Relaxed structures from a DFT study of the aqueous cleavage of the Si-O bond of SiF2-O in the ring SiF2O(SiH2O)2 (a cluster model of strained SiO2) by HF2⁻; 3 further explicit waters

They can include metastable forms and fragments. Learned potentials proposed many of the starting structures.

The reactants' complex (4 F, 11 H, 6 O and 3 Si atoms, charge -1, singlet), relaxed in B3LYP-D4 in a continuum of water:
24
pbc="F F F"
F 1.825 1.659 -3.321
Si 0.987 1.264 -2.021
F 1.022 2.599 -1.16
O -0.501 0.85 -2.481
Si -1.392 -0.527 -2.175
O -0.365 -1.595 -1.452
Si 1.164 -1.475 -0.847
O 1.726 0.033 -1.288
F -0.566 0.74 0.397
F -2.033 2.576 0.277
O 0.445 -0.905 3.668
O 1.44 1.21 2.066
O -1.713 -1.163 1.848
H -2.548 -0.217 -1.324
H -1.806 -1.08 -3.477
H 1.179 -1.609 0.615
H 2.018 -2.48 -1.503
H -1.398 1.79 0.32
H -0.33 -1.1 3.097
H 0.896 -0.178 3.186
H 0.72 1.068 1.402
H 2.257 0.99 1.595
H -1.707 -1.976 1.322
H -1.319 -0.475 1.257

The products' complex (4 F, 11 H, 6 O and 3 Si atoms, charge -1, singlet), relaxed in B3LYP-D4 in a continuum of water:
24
pbc="F F F"
F 0.555 2.028 -3.461
Si 0.054 1.226 -2.13
F 0.619 -0.224 -2.822
O 1.064 1.029 -0.841
Si 1.456 1.833 0.533
O 0.237 1.753 1.624
Si -1.082 0.951 2.181
O -0.997 -0.655 1.847
F -1.461 0.586 -2.128
F -0.592 2.663 -1.513
O 1.443 -1.893 1.283
O -1.959 -1.64 -0.399
O 0.494 -2.534 -1.246
H 2.647 1.164 1.092
H 1.729 3.258 0.259
H -1.094 1.106 3.649
H -2.288 1.531 1.549
H -2.08 -0.881 -0.997
H 0.611 -1.482 1.609
H 0.933 -2.327 -0.388
H -1.411 -1.007 0.999
H -1.129 -2.064 -0.736
H 1.582 -2.665 1.852
H 0.667 -1.76 -1.816

An intermediate (4 F, 11 H, 6 O and 3 Si atoms, charge -1, singlet), relaxed in B3LYP-D4 in a continuum of water:
24
pbc="F F F"
F 2.052 0.343 -0.588
Si 0.861 -0.829 -0.26
F 0.677 -0.994 -1.874
O 1.903 -1.722 0.678
Si 1.621 -2.185 2.232
O 0.452 -1.18 2.833
Si -0.547 -0.029 2.201
O -0.043 0.255 0.65
F -0.378 -2.029 -0.088
F -2.461 1.1 -2.401
O 1.488 2.514 -2.183
O -0.938 2.314 -0.996
O -2.888 -1.381 -1.157
H 2.858 -2.008 3.016
H 1.139 -3.579 2.297
H -1.937 -0.523 2.221
H -0.407 1.221 2.97
H -1.798 1.632 -1.813
H 2.015 3.287 -1.929
H 1.842 1.774 -1.647
H -0.092 2.501 -1.483
H -0.67 1.671 -0.301
H -2.022 -1.631 -0.782
H -2.727 -0.523 -1.597

An intermediate (4 F, 11 H, 6 O and 3 Si atoms, charge -1, singlet), relaxed in B3LYP-D4 in a continuum of water:
24
pbc="F F F"
F 0.647 0.138 2.822
Si -0.723 -0.035 1.825
F -1.141 -1.439 2.669
O -0.175 1.324 0.852
Si 1.331 1.919 0.69
O 2.373 0.645 0.454
Si 2.115 -0.966 0.613
O 0.459 -1.195 0.745
F -1.695 0.923 2.794
F -1.923 -0.356 0.699
O -1.657 1.731 -1.421
O -0.575 -2.437 -1.209
O -1.15 -0.469 -2.94
H 1.373 2.773 -0.516
H 1.792 2.682 1.87
H 2.544 -1.671 -0.61
H 2.797 -1.482 1.81
H -0.819 -1.731 -1.873
H -1.297 2.554 -1.784
H -1.309 0.361 -2.418
H -0.011 -1.705 -0.026
H -1.167 1.584 -0.573
H -1.408 -2.874 -0.973
H -0.383 -0.275 -3.499

An intermediate (4 F, 11 H, 6 O and 3 Si atoms, charge -1, singlet), relaxed in B3LYP-D4 in a continuum of water:
24
pbc="F F F"
F 2.186 0.794 -0.816
Si 1.222 0.792 0.571
F 2.609 0.951 1.532
O 0.916 2.491 0.498
Si -0.46 3.307 0.758
O -1.742 2.354 0.305
Si -1.724 0.774 -0.18
O -0.172 0.315 -0.403
F 0.277 0.6 1.99
F -0.76 -3.267 -1.774
O -0.417 -2.796 0.901
O 0.251 -1.216 -2.502
O 1.589 -1.12 0.686
H -0.646 3.669 2.184
H -0.477 4.535 -0.069
H -2.416 -0.043 0.843
H -2.435 0.66 -1.473
H 0.16 -0.591 -1.721
H -0.642 -3.026 -0.027
H -1.219 -2.387 1.263
H -0.308 -2.397 -2.111
H 1.203 -1.33 -2.646
H 0.792 -1.731 0.794
H 2.213 -1.337 1.397

An intermediate (4 F, 11 H, 6 O and 3 Si atoms, charge -1, singlet), relaxed in B3LYP-D4 in a continuum of water:
24
pbc="F F F"
F -0.466 2.314 0.581
Si 0.435 0.91 0.907
F 1 1.474 2.381
O 1.792 1.509 0.026
Si 1.917 2.529 -1.224
O 0.682 2.21 -2.293
Si -0.597 1.196 -2.161
O -0.324 0.252 -0.806
F 1.119 -0.607 1.067
F -1.187 -1.683 3.008
O -0.518 -2.259 -1.133
O -0.826 -3.585 1.194
O -1.047 0.226 1.661
H 1.806 3.951 -0.827
H 3.199 2.3 -1.925
H -1.842 1.969 -2.009
H -0.659 0.282 -3.317
H -0.603 -2.758 -0.273
H 0.287 -2.603 -1.552
H -0.377 -0.777 -0.903
H -0.024 -4.076 1.431
H -0.94 -2.912 1.913
H -1.727 0.875 1.888
H -1.099 -0.737 2.365

An intermediate (4 F, 11 H, 6 O and 3 Si atoms, charge -1, singlet), relaxed in B3LYP-D4 in a continuum of water:
24
pbc="F F F"
F -2.767 -0.241 -1.305
Si -1.309 0.04 -0.533
F -0.801 1.175 -1.689
O -1.923 1.285 0.493
Si -1.513 2.84 0.686
O 0.145 2.954 0.646
Si 1.294 1.842 0.303
O 0.513 0.363 0.269
F -0.539 -1.194 -1.417
F -0.4 -3.146 1.202
O 1.881 -1.725 0.811
O 2.065 -1.864 -1.927
O -1.581 -1.147 0.739
H -2.049 3.716 -0.38
H -1.974 3.31 2.01
H 2.299 1.781 1.382
H 1.922 2.144 -0.996
H 1.18 -2.379 1.027
H 1.049 -0.481 0.529
H 1.114 -1.629 -1.888
H 2.096 -2.721 -2.378
H 2.127 -1.928 -0.123
H -1.89 -0.743 1.563
H -0.938 -2.253 0.978

An intermediate (4 F, 11 H, 6 O and 3 Si atoms, charge -1, singlet), relaxed in B3LYP-D4 in a continuum of water:
24
pbc="F F F"
F 0.633 2.79 -1.222
Si 0.115 1.428 -0.347
F 1.704 1.323 0.348
O -1.48 1.517 -1.064
Si -2.935 1.574 -0.365
O -2.918 0.603 0.984
Si -1.616 -0.151 1.661
O -0.344 -0.041 0.633
F -0.367 2.414 0.969
F 0.648 0.402 -1.619
O 3.3 -0.788 0.627
O 1.09 -2.079 0.38
O 0.671 -2.219 -2.17
H -3.323 2.938 0.07
H -3.962 1.05 -1.296
H -1.342 0.466 2.978
H -1.931 -1.587 1.843
H 1.427 -2.438 -2.736
H 2.816 0.07 0.56
H 3.689 -0.801 1.515
H 0.468 -1.235 0.504
H 0.999 -2.301 -0.607
H 2.03 -1.698 0.509
H 0.628 -1.236 -2.156
